Relaxed structures: R-3c InF3(10-11) on R-3 CaPdF6(10-11)

2 cells of InF3(10-11) on 2 of CaPdF6(10-11), with [1-10-1] along [01-1-1]; the film is strained by −0.5% and −0.8% in the plane and +1.8% along its normal. The learned potential PET-MAD placed the film on the substrate, for up to three pairs of terminations. DFT then relaxed up to 6 Å on each side of the interface, with the rest of the substrate held and the rest of the film rigid, and the same atoms of each slab alone.

The interface (10 Ca, 120 F, 20 In and 10 Pd atoms), relaxed in r2SCAN+rVV10:
160
Lattice="-2.529 5.113 0 -7.5871 -5.113 0 0 0 57.6" pbc="T T F"
F -6.027 2.659 6.525
F -7.084 -2.31 6.791
F -4.122 0.712 6.979
Ca -5.17 -1.25 7.424
F -9.184 0.208 7.619
F -3.725 3.371 7.751
Pd -4.992 2.044 8.037
F -1.624 1.137 8.114
Pd -7.428 -3.37 8.384
F -6.265 0.518 8.355
F -5.623 -2.896 8.884
F -3.397 -1.654 9.018
F -8.12 -1.778 9.239
F -4.108 1.356 9.578
F -7.475 -4.33 10.025
Ca -2.318 0.124 10.174
Ca -7.707 0.169 10.204
F -3.292 3.735 10.64
F -5.776 -1.038 10.715
F -6.74 1.843 11.391
F -1.673 1.818 11.481
F -8.572 -0.714 12.093
F -3.514 -0.714 12.093
Pd -5.058 -1.822 12.323
Pd -2.529 3.291 12.323
F -6.602 -2.93 12.553
F -4.073 2.183 12.553
F -5.913 -0.373 13.236
F -0.855 -0.373 13.236
F -4.369 -2.507 13.972
F -1.84 2.606 13.972
Ca -7.587 -3.753 14.422
Ca -5.058 1.36 14.422
F -8.276 0.115 14.872
F -3.218 0.114 14.872
F -6.732 -2.02 15.608
F -4.203 3.093 15.608
F -6.043 0.537 16.291
F -0.985 0.537 16.291
Pd -7.587 -0.571 16.521
Pd -2.529 -0.571 16.521
F -9.131 -1.679 16.751
F -4.073 -1.679 16.751
F -8.442 0.878 17.434
F -3.384 0.878 17.434
F -6.898 -1.256 18.17
F -4.369 3.857 18.17
Ca -5.058 -2.502 18.62
Ca -2.529 2.611 18.62
F -5.747 1.365 19.07
F -0.689 1.365 19.07
F -9.261 -0.769 19.806
F -4.203 -0.769 19.806
F -6.043 -3.325 20.489
F -3.514 1.788 20.489
Pd -7.587 -4.433 20.719
Pd -5.058 0.68 20.719
F -6.602 -0.428 20.949
F -1.544 -0.428 20.949
F -8.402 -2.962 21.635
F -5.92 2.128 21.62
F -9.403 0.001 22.352
F -4.36 -0.006 22.361
Ca -2.586 -1.301 22.838
Ca -7.548 -1.199 22.834
F -3.142 2.738 23.268
F -5.748 -2.492 23.417
F -1.711 0.512 23.84
F -6.541 0.557 23.916
F -8.377 -2.209 24.645
Pd -2.413 1.954 24.838
F -3.617 -1.895 24.886
Pd -5 -3.308 24.985
F -8.874 0.508 25.053
F -4.031 0.967 25.06
F -3.063 3.4 25.974
F -5.979 -2.089 26.092
F -6.737 1.02 26.549
F -1.715 1.249 26.489
Ca -4.834 -0.28 26.792
F -4.228 1.596 27.849
In -2.545 2.669 27.919
F -8.57 -1.1 28.104
F -3.092 -0.973 28.055
F -5.896 -0.665 28.809
F -1.553 1.317 29.136
F -3.204 3.704 29.588
In -7.593 -0.412 29.789
In -2.468 -0.409 29.889
F -6.525 -4.175 30.267
F -4.06 0.793 30.403
F -3.271 -2.017 30.936
F -8.222 -1.961 30.971
F -6.648 0.376 31.465
F -1.566 0.292 31.67
In -7.537 -3.612 32.033
In -5.017 1.531 32.047
F -5.875 -2.444 32.469
F -3.34 2.68 32.472
F -9.25 -0.083 33.095
F -4.239 -0.067 33.123
F -8.408 -2.837 33.767
F -5.879 2.276 33.767
In -5.007 -1.661 34.183
In -2.478 3.452 34.183
F -6.662 -0.482 34.594
F -1.604 -0.482 34.594
F -5.791 -3.249 35.256
F -3.262 1.864 35.256
F -9.194 -0.903 35.917
F -4.136 -0.903 35.917
In -7.536 0.274 36.327
In -2.478 0.274 36.327
F -5.879 1.448 36.744
F -0.821 1.448 36.744
F -6.755 -1.316 37.401
F -4.226 3.797 37.401
F -8.408 1.033 38.06
F -3.35 1.033 38.06
In -7.536 -2.904 38.476
In -5.007 2.209 38.476
F -9.191 -1.725 38.887
F -4.133 -1.725 38.887
F -5.791 0.621 39.549
F -0.733 0.621 39.549
F -6.665 -2.146 40.21
F -4.136 2.967 40.21
In -5.008 -0.969 40.62
In -2.478 4.144 40.62
F -8.408 0.204 41.038
F -3.35 0.204 41.038
F -4.226 -2.559 41.694
F -1.697 2.554 41.694
F -5.879 -0.21 42.353
F -0.821 -0.21 42.353
In -7.536 0.965 42.77
In -2.478 0.965 42.77
F -6.662 -2.969 43.18
F -4.133 2.144 43.18
F -8.369 -0.618 43.824
F -3.236 -0.626 43.875
F -6.685 1.742 44.491
F -1.599 1.733 44.498
In -7.542 -2.164 44.9
In -4.987 2.844 44.915
F -6.019 -0.85 45.421
F -3.37 4.007 45.425
F -6.734 -3.813 45.862
F -4.243 1.269 46.122
F -3.497 -1.645 46.577
F -8.59 -1.54 46.625
In -2.468 4.95 47.067
In -4.974 -0.356 47.187
F -6.212 -2.002 47.799
F -1.657 0.199 47.905
F -6.171 1.051 48.099
F -8.9 0.497 48.661
F -4.285 -1.052 49.05
In -5.075 -3.018 49.185
F -7.387 1.628 51.041

The slab of R-3 CaPdF6(10-11) alone (10 Ca, 60 F and 10 Pd atoms), relaxed in r2SCAN+rVV10:
80
Lattice="-2.529 5.113 0 -7.5871 -5.113 0 0 0 33.6" pbc="T T F"
F -6.027 2.659 6.801
F -7.084 -2.31 7.067
F -4.122 0.712 7.255
Ca -5.17 -1.25 7.7
F -9.184 0.208 7.896
F -3.725 3.371 8.027
Pd -4.992 2.044 8.313
F -1.624 1.137 8.391
F -6.265 0.518 8.632
Pd -7.428 -3.37 8.66
F -5.623 -2.896 9.16
F -3.397 -1.654 9.294
F -8.12 -1.778 9.515
F -4.108 1.356 9.854
F -7.475 -4.33 10.302
Ca -2.318 0.124 10.45
Ca -7.707 0.169 10.48
F -3.292 3.735 10.917
F -5.776 -1.038 10.992
F -6.74 1.843 11.667
F -1.673 1.818 11.758
F -8.572 -0.714 12.369
F -3.514 -0.714 12.369
Pd -5.058 -1.822 12.599
Pd -2.529 3.291 12.599
F -6.602 -2.93 12.829
F -4.073 2.183 12.829
F -5.913 -0.373 13.512
F -0.855 -0.373 13.512
F -4.369 -2.507 14.249
F -1.84 2.606 14.249
Ca -7.587 -3.753 14.698
Ca -5.058 1.36 14.698
F -8.276 0.115 15.148
F -3.218 0.114 15.148
F -6.732 -2.02 15.884
F -4.203 3.093 15.884
F -6.043 0.537 16.567
F -0.985 0.537 16.567
Pd -7.587 -0.571 16.797
Pd -2.529 -0.571 16.797
F -9.131 -1.679 17.027
F -4.073 -1.679 17.027
F -8.442 0.878 17.71
F -3.384 0.878 17.71
F -6.898 -1.256 18.447
F -4.369 3.857 18.447
Ca -5.058 -2.502 18.896
Ca -2.529 2.611 18.896
F -5.747 1.365 19.346
F -0.689 1.365 19.346
F -9.261 -0.769 20.082
F -4.203 -0.769 20.082
F -6.043 -3.325 20.765
F -3.514 1.788 20.765
Pd -7.587 -4.433 20.995
Pd -5.058 0.68 20.995
F -6.602 -0.428 21.225
F -1.544 -0.428 21.225
F -8.439 -2.964 21.84
F -5.899 2.125 21.935
F -4.339 -0.098 22.599
F -9.358 0.224 22.673
Ca -2.405 -1.313 23.116
Ca -7.804 -1.27 23.153
F -2.649 3.172 23.284
F -6.023 -2.516 23.735
F -1.996 0.627 24.081
F -6.721 0.506 24.316
F -4.503 1.742 24.462
Pd -2.691 2.214 24.927
F -3.868 -1.657 24.953
F -8.495 -2.299 25.195
Pd -5.127 -3.182 25.278
F -8.918 0.604 25.581
F -3.453 3.752 25.687
Ca -4.941 0.111 25.932
F -6.005 -1.85 26.323
F -3 1.165 26.525
F -6.622 1.337 26.791

The strained slab of R-3c InF3(10-11) alone (60 F and 20 In atoms), relaxed in r2SCAN+rVV10:
80
Lattice="-2.529 5.113 0 -7.5871 -5.113 0 0 0 38.4" pbc="T T F"
F -2.899 2.436 6.765
In -2.842 2.96 8.607
F -2.341 -1.498 8.733
F -8.714 -0.967 8.754
F -1.911 1.253 9.376
F -5.848 -0.846 9.632
In -7.582 -0.451 10.415
In -2.477 -0.41 10.496
F -3.11 3.747 10.508
F -6.527 -4.2 10.873
F -4.08 0.848 10.886
F -8.25 -2.036 11.535
F -3.283 -2.006 11.528
F -6.688 0.408 12.118
F -1.64 0.438 12.219
In -7.506 -3.621 12.635
In -5.017 1.513 12.618
F -5.866 -2.429 13.062
F -3.375 2.683 13.085
F -9.25 -0.114 13.669
F -4.232 -0.095 13.671
F -8.391 -2.853 14.362
F -5.862 2.26 14.362
In -4.99 -1.678 14.778
In -2.461 3.435 14.778
F -6.645 -0.499 15.188
F -1.587 -0.499 15.188
F -5.775 -3.265 15.851
F -3.246 1.848 15.851
F -9.177 -0.92 16.512
F -4.119 -0.92 16.512
In -7.52 0.257 16.922
In -2.462 0.257 16.922
F -5.862 1.431 17.339
F -0.804 1.431 17.339
F -6.738 -1.332 17.996
F -4.209 3.781 17.996
F -8.391 1.017 18.655
F -3.333 1.017 18.655
In -7.519 -2.921 19.071
In -4.99 2.192 19.071
F -9.174 -1.742 19.482
F -4.116 -1.742 19.482
F -5.775 0.604 20.144
F -0.717 0.604 20.144
F -6.648 -2.163 20.805
F -4.119 2.95 20.805
In -4.991 -0.986 21.215
In -2.462 4.127 21.215
F -8.391 0.188 21.633
F -3.333 0.187 21.633
F -4.209 -2.576 22.289
F -1.68 2.537 22.289
F -5.862 -0.227 22.948
F -0.804 -0.227 22.948
In -7.519 0.949 23.365
In -2.461 0.949 23.365
F -6.645 -2.985 23.775
F -4.116 2.128 23.775
F -8.352 -0.635 24.419
F -3.219 -0.643 24.47
F -6.668 1.725 25.086
F -1.582 1.716 25.093
In -7.525 -2.181 25.495
In -4.97 2.827 25.51
F -6.002 -0.867 26.016
F -3.353 3.99 26.02
F -6.718 -3.829 26.457
F -4.226 1.253 26.717
F -3.48 -1.661 27.172
F -8.573 -1.557 27.22
In -2.451 4.933 27.662
In -4.957 -0.373 27.782
F -6.195 -2.018 28.394
F -1.64 0.183 28.5
F -6.154 1.035 28.694
F -8.883 0.481 29.256
F -4.268 -1.069 29.645
In -5.058 -3.035 29.78
F -7.371 1.611 31.636

The interface (10 Ca, 120 F, 20 In and 10 Pd atoms), relaxed in r2SCAN+rVV10:
160
Lattice="-2.529 5.113 0 -7.5871 -5.113 0 0 0 57.6" pbc="T T F"
F -6.027 2.659 7.178
F -7.084 -2.31 7.443
F -4.122 0.712 7.632
Ca -5.17 -1.25 8.076
F -9.184 0.208 8.272
F -3.725 3.371 8.403
Pd -4.992 2.044 8.69
F -1.624 1.137 8.767
Pd -7.428 -3.37 9.036
F -6.265 0.518 9.008
F -5.623 -2.896 9.537
F -3.397 -1.654 9.671
F -8.12 -1.778 9.892
F -4.108 1.356 10.231
F -7.475 -4.33 10.678
Ca -2.318 0.124 10.826
Ca -7.707 0.169 10.857
F -3.292 3.735 11.293
F -5.776 -1.038 11.368
F -6.74 1.843 12.044
F -1.673 1.818 12.134
F -8.572 -0.714 12.746
F -3.514 -0.714 12.746
Pd -5.058 -1.822 12.976
Pd -2.529 3.291 12.976
F -6.602 -2.93 13.206
F -4.073 2.183 13.206
F -5.913 -0.373 13.889
F -0.855 -0.373 13.889
F -4.369 -2.507 14.625
F -1.84 2.606 14.625
Ca -7.587 -3.753 15.075
Ca -5.058 1.36 15.075
F -8.276 0.115 15.524
F -3.218 0.114 15.524
F -6.732 -2.02 16.261
F -4.203 3.093 16.261
F -6.043 0.537 16.944
F -0.985 0.537 16.944
Pd -7.587 -0.571 17.174
Pd -2.529 -0.571 17.174
F -9.131 -1.679 17.404
F -4.073 -1.679 17.404
F -8.442 0.878 18.087
F -3.384 0.878 18.087
F -6.898 -1.256 18.823
F -4.369 3.857 18.823
Ca -5.058 -2.502 19.273
Ca -2.529 2.611 19.273
F -5.747 1.365 19.722
F -0.689 1.365 19.722
F -9.261 -0.769 20.459
F -4.203 -0.769 20.459
F -6.043 -3.325 21.142
F -3.514 1.788 21.142
Pd -7.587 -4.433 21.372
Pd -5.058 0.68 21.372
F -6.602 -0.428 21.602
F -1.544 -0.428 21.602
F -8.423 -2.979 22.285
F -5.868 2.133 22.334
F -9.423 -0.053 22.991
F -4.403 -0.073 23.011
Ca -7.54 -1.253 23.429
Ca -2.509 -1.174 23.616
F -3.308 2.493 23.604
F -5.793 -2.781 23.768
F -1.775 0.65 24.685
F -6.642 0.41 24.823
F -8.787 -1.91 25.093
Pd -2.732 2.161 25.366
Pd -5.279 -3.319 25.492
F -3.966 -1.839 25.46
F -9.148 0.521 25.605
F -4.284 1.094 25.644
F -3.768 3.643 25.898
F -6.497 -1.974 26.046
Ca -5.285 -0.316 26.964
F -2.089 1.916 27.19
F -7.125 1.136 27.27
F -3.601 -0.133 28.371
F -5.742 -1.9 28.463
F -4.944 2.28 28.582
In -2.959 1.676 29.074
In -6.959 1.995 29.3
F -1.141 0.833 29.639
F -5.991 0.274 29.809
F -2.252 3.484 29.793
F -8.475 1.014 30.417
F -3.968 -1.778 30.772
F -3.572 1.193 31.016
In -2.54 5.065 31.124
In -4.995 -0.176 31.588
F -6.589 -1.443 31.829
F -4.143 3.925 31.85
F -8.268 -3.657 32.395
F -5.87 1.423 32.569
F -9.112 -0.869 32.764
F -4.137 -0.837 33.332
In -7.588 -2.063 33.525
In -4.999 3.056 33.525
F -3.316 1.92 33.937
F -5.919 -3.231 33.968
F -6.762 -0.469 34.599
F -1.704 -0.469 34.599
F -8.417 -2.815 35.26
F -5.888 2.298 35.26
In -7.546 1.121 35.67
In -2.488 1.121 35.67
F -9.203 -0.052 36.088
F -4.145 -0.052 36.088
F -5.798 -2.402 36.744
F -3.269 2.711 36.744
F -6.675 0.362 37.403
F -1.616 0.362 37.403
In -5.017 -0.814 37.82
In -2.488 4.299 37.82
F -8.42 -1.993 38.23
F -3.362 -1.993 38.23
F -6.762 -4.339 38.892
F -4.233 0.774 38.892
F -5.888 -1.572 39.553
F -3.359 3.541 39.553
In -7.546 -2.749 39.964
In -5.017 2.364 39.964
F -6.674 1.191 40.381
F -1.616 1.191 40.381
F -8.327 -1.159 41.037
F -3.269 -1.159 41.037
F -6.675 -3.508 41.697
F -4.145 1.605 41.697
In -7.546 0.43 42.113
In -2.488 0.43 42.113
F -5.891 -0.749 42.524
F -3.362 4.364 42.524
F -6.762 2.017 43.186
F -1.704 2.017 43.186
F -8.417 -0.329 43.847
F -3.359 -0.328 43.847
In -4.985 -1.529 44.248
In -2.536 3.644 44.258
F -6.707 -2.622 44.637
F -4.055 2.326 44.801
F -5.814 -0.021 45.387
F -0.72 0.143 45.459
F -4.041 -2.339 45.923
F -1.608 3.05 45.984
In -7.569 -3.231 46.395
In -4.986 1.488 46.5
F -8.4 0.843 46.856
F -3.355 0.33 47.184
F -4.189 3.065 47.508
F -6.932 -1.651 47.664
F -1.054 1.531 48.138
F -6.017 0.904 48.194
In -1.821 -0.311 48.542
In -7.835 -0.072 48.633
F -2.248 4.404 48.642
F -2.613 -0.614 50.269
F -8.055 0.689 50.39

The strained slab of R-3c InF3(10-11) alone (60 F and 20 In atoms), relaxed in r2SCAN+rVV10:
80
Lattice="-2.529 5.113 0 -7.5871 -5.113 0 0 0 38.4" pbc="T T F"
F -2.539 1.513 7.606
F -5.478 -2.816 8.129
F -4.874 2.32 9.23
In -2.84 1.809 9.475
In -6.897 1.795 9.604
F -5.948 0.048 10.081
F -1.135 0.707 10.058
F -2.025 3.474 10.367
F -8.401 1.001 10.927
F -4.09 -1.83 10.996
F -3.509 1.028 11.282
In -10.092 -0.032 11.591
In -5.01 -0.235 11.919
F -6.651 -1.42 12.24
F -4.114 3.865 12.241
F -0.724 1.464 12.817
F -5.806 1.422 12.877
F -9.151 -0.848 13.281
F -4.135 -0.892 13.658
In -7.601 -2.066 13.942
In -4.988 3.034 13.926
F -3.322 1.884 14.34
F -5.922 -3.233 14.376
F -6.766 -0.483 15.007
F -1.708 -0.483 15.007
F -8.422 -2.828 15.668
F -5.893 2.285 15.668
In -7.55 1.108 16.078
In -2.492 1.108 16.078
F -9.207 -0.066 16.495
F -4.149 -0.066 16.495
F -5.802 -2.416 17.152
F -3.273 2.697 17.152
F -6.679 0.349 17.811
F -1.621 0.349 17.811
In -5.021 -0.827 18.228
In -2.492 4.286 18.228
F -8.424 -2.006 18.638
F -3.366 -2.006 18.638
F -6.766 -4.352 19.3
F -4.237 0.761 19.3
F -5.893 -1.585 19.961
F -3.364 3.528 19.961
In -7.55 -2.762 20.371
In -5.021 2.351 20.371
F -6.678 1.177 20.789
F -1.62 1.177 20.789
F -8.331 -1.172 21.445
F -3.273 -1.172 21.445
F -6.679 -3.521 22.105
F -4.15 1.592 22.105
In -7.55 0.416 22.521
In -2.492 0.416 22.521
F -5.895 -0.763 22.931
F -3.366 4.35 22.931
F -6.766 2.004 23.594
F -1.708 2.004 23.594
F -8.422 -0.342 24.255
F -3.364 -0.342 24.255
In -4.989 -1.543 24.656
In -2.54 3.631 24.666
F -6.712 -2.635 25.045
F -4.06 2.313 25.209
F -5.819 -0.035 25.795
F -0.724 0.129 25.866
F -4.046 -2.352 26.331
F -1.613 3.036 26.392
In -7.574 -3.244 26.803
In -4.991 1.475 26.908
F -8.405 0.83 27.264
F -3.36 0.316 27.592
F -4.194 3.052 27.916
F -6.936 -1.664 28.072
F -1.059 1.518 28.546
F -6.021 0.891 28.602
In -1.826 -0.324 28.95
In -7.839 -0.086 29.041
F -2.252 4.391 29.049
F -2.617 -0.627 30.676
F -8.059 0.675 30.798

The interface (10 Ca, 120 F, 20 In and 10 Pd atoms), relaxed in r2SCAN+rVV10:
160
Lattice="-2.529 5.113 0 -7.5871 -5.113 0 0 0 57.6" pbc="T T F"
F -6.027 2.659 6.586
F -7.084 -2.31 6.852
F -4.122 0.712 7.04
Ca -5.17 -1.25 7.485
F -9.184 0.208 7.68
F -3.725 3.371 7.811
Pd -4.992 2.044 8.098
F -1.624 1.137 8.175
Pd -7.428 -3.37 8.444
F -6.265 0.518 8.416
F -5.623 -2.896 8.945
F -3.397 -1.654 9.079
F -8.12 -1.778 9.3
F -4.108 1.356 9.639
F -7.475 -4.33 10.086
Ca -2.318 0.124 10.234
Ca -7.707 0.169 10.265
F -3.292 3.735 10.701
F -5.776 -1.038 10.776
F -6.74 1.843 11.452
F -1.673 1.818 11.542
F -8.572 -0.714 12.154
F -3.514 -0.714 12.154
Pd -5.058 -1.822 12.384
Pd -2.529 3.291 12.384
F -6.602 -2.93 12.614
F -4.073 2.183 12.614
F -5.913 -0.373 13.297
F -0.855 -0.373 13.297
F -4.369 -2.507 14.033
F -1.84 2.606 14.033
Ca -7.587 -3.753 14.483
Ca -5.058 1.36 14.483
F -8.276 0.115 14.933
F -3.218 0.114 14.933
F -6.732 -2.02 15.669
F -4.203 3.093 15.669
F -6.043 0.537 16.352
F -0.985 0.537 16.352
Pd -7.587 -0.571 16.582
Pd -2.529 -0.571 16.582
F -9.131 -1.679 16.812
F -4.073 -1.679 16.812
F -8.442 0.878 17.495
F -3.384 0.878 17.495
F -6.898 -1.256 18.231
F -4.369 3.857 18.231
Ca -5.058 -2.502 18.681
Ca -2.529 2.611 18.681
F -5.747 1.365 19.131
F -0.689 1.365 19.131
F -9.261 -0.769 19.867
F -4.203 -0.769 19.867
F -6.043 -3.325 20.55
F -3.514 1.788 20.55
Pd -7.587 -4.433 20.78
Pd -5.058 0.68 20.78
F -6.602 -0.428 21.01
F -1.544 -0.428 21.01
F -8.408 -2.974 21.714
F -5.906 2.144 21.669
F -9.445 -0.042 22.411
F -4.329 -0.006 22.409
Ca -2.537 -1.296 22.891
Ca -7.552 -1.182 22.915
F -5.749 -2.551 23.333
F -3.274 2.663 23.69
F -6.422 0.579 23.883
F -1.891 0.433 24.152
F -8.324 -2.336 24.66
Pd -4.964 -3.326 24.905
F -3.657 -1.869 24.854
F -8.739 0.377 24.943
Pd -2.346 1.946 25.192
F -3.951 1.102 25.789
F -6.015 -2.123 25.97
F -2.666 3.448 26.379
F -6.705 1.054 26.482
F -1.371 1.342 26.733
Ca -5.035 -0.415 27.056
In -9.008 -2.081 28.095
F -3.188 -0.716 28.226
F -6.936 -1.677 28.458
F -8.815 -0.076 28.461
F -5.709 0.696 28.875
F -1.133 1.366 29.234
F -3.148 3.383 29.23
In -2.072 -0.373 29.896
In -7.249 -0.046 29.913
F -6.024 -3.684 30.5
F -3.592 0.865 30.576
F -2.904 -1.915 31.004
F -8.012 -1.676 30.985
F -1.036 0.325 31.605
F -6.23 0.45 31.662
In -7.25 -3.326 32.109
In -4.633 1.682 32.158
F -5.595 -2.149 32.583
F -2.952 2.845 32.554
F -8.954 0.188 33.197
F -3.808 0.161 33.281
F -8.07 -2.601 33.852
F -5.541 2.512 33.852
In -4.67 -1.426 34.269
In -2.141 3.687 34.269
F -6.324 -0.247 34.679
F -1.266 -0.247 34.679
F -5.454 -3.013 35.342
F -2.925 2.1 35.342
F -8.856 -0.668 36.002
F -3.798 -0.668 36.002
In -7.199 0.509 36.413
In -2.141 0.509 36.413
F -8.071 -3.43 36.83
F -5.542 1.683 36.83
F -6.417 -1.08 37.487
F -3.888 4.033 37.487
F -8.07 1.269 38.146
F -3.012 1.268 38.146
In -7.199 -2.669 38.562
In -4.67 2.444 38.562
F -8.853 -1.49 38.973
F -3.795 -1.49 38.973
F -7.983 -4.257 39.635
F -5.454 0.856 39.635
F -6.327 -1.911 40.296
F -3.798 3.202 40.296
In -9.728 -0.734 40.706
In -4.67 -0.734 40.706
F -8.071 0.44 41.123
F -3.013 0.44 41.123
F -8.947 -2.324 41.78
F -3.888 -2.324 41.78
F -5.541 0.025 42.439
F -0.483 0.025 42.439
In -7.199 1.201 42.855
In -2.141 1.201 42.855
F -6.324 -2.733 43.266
F -3.795 2.38 43.266
F -7.989 -0.351 44
F -2.919 -0.381 43.956
F -6.28 1.939 44.56
F -1.271 1.958 44.578
In -7.212 -1.978 45.004
In -4.638 3.13 44.995
F -5.483 -0.948 45.466
F -2.999 4.279 45.511
F -3.831 1.534 46.083
F -6.493 -3.544 46.164
F -3.052 -1.327 46.727
F -8.218 -1.42 46.773
In -9.683 -0.05 47.246
In -4.619 -0.048 47.151
F -6.551 0.82 47.183
F -1.256 0.12 48.194
F -5.077 -1.658 48.429
F -4.706 1.176 48.83
F -8.566 0.544 48.895
In -6.785 1.65 49.077
F -6.728 1.739 50.999

The strained slab of R-3c InF3(10-11) alone (60 F and 20 In atoms), relaxed in r2SCAN+rVV10:
80
Lattice="-2.529 5.113 0 -7.5871 -5.113 0 0 0 36" pbc="T T F"
F -7.574 0.04 6.604
F -5.396 2.053 6.684
F -3.689 -0.387 6.987
In -5.602 0.316 7.513
F -1.297 1.895 7.528
F -2.968 4.157 7.525
In -8.521 -1.173 7.965
F -6.358 -1.522 8.099
In -2.088 0.043 8.262
F -3.688 1.258 8.879
F -8.889 0.685 8.954
F -2.792 -1.568 9.415
F -6.158 0.801 9.507
F -8.28 -1.848 9.873
F -1.222 0.539 10.094
In -7.151 -3.418 10.609
In -4.746 1.889 10.558
F -5.481 -2.257 11.021
F -3.065 2.964 11.062
F -4.061 0.184 11.573
F -8.898 0.203 11.788
F -8.064 -2.599 12.341
F -5.535 2.514 12.341
In -4.663 -1.424 12.757
In -2.134 3.689 12.757
F -6.318 -0.245 13.167
F -1.26 -0.245 13.167
F -5.448 -3.011 13.83
F -2.919 2.102 13.83
F -8.85 -0.666 14.49
F -3.792 -0.666 14.49
In -7.193 0.511 14.901
In -2.135 0.511 14.901
F -8.065 -3.428 15.318
F -5.535 1.685 15.318
F -6.411 -1.078 15.974
F -3.882 4.035 15.974
F -8.064 1.27 16.634
F -3.006 1.27 16.634
In -7.192 -2.667 17.05
In -4.663 2.446 17.05
F -8.847 -1.488 17.461
F -3.789 -1.488 17.461
F -7.977 -4.255 18.123
F -5.448 0.858 18.123
F -6.321 -1.909 18.784
F -3.792 3.204 18.784
In -9.722 -0.732 19.194
In -4.664 -0.732 19.194
F -8.065 0.441 19.611
F -3.006 0.441 19.611
F -8.94 -2.322 20.268
F -3.882 -2.322 20.268
F -5.535 0.027 20.927
F -0.477 0.027 20.927
In -7.192 1.202 21.343
In -2.134 1.202 21.343
F -6.318 -2.732 21.754
F -3.789 2.381 21.754
F -2.912 -0.379 22.444
F -7.983 -0.35 22.488
F -6.273 1.941 23.048
F -1.265 1.96 23.066
In -7.205 -1.976 23.492
In -4.632 3.131 23.483
F -5.477 -0.946 23.954
F -2.993 4.281 23.998
F -3.825 1.536 24.571
F -6.487 -3.542 24.652
F -3.046 -1.325 25.215
F -8.212 -1.418 25.261
In -4.613 -0.047 25.639
In -9.677 -0.048 25.734
F -6.545 0.822 25.671
F -1.249 0.122 26.682
F -5.071 -1.656 26.917
F -4.7 1.178 27.318
F -8.559 0.545 27.383
In -6.779 1.652 27.566
F -6.722 1.741 29.487
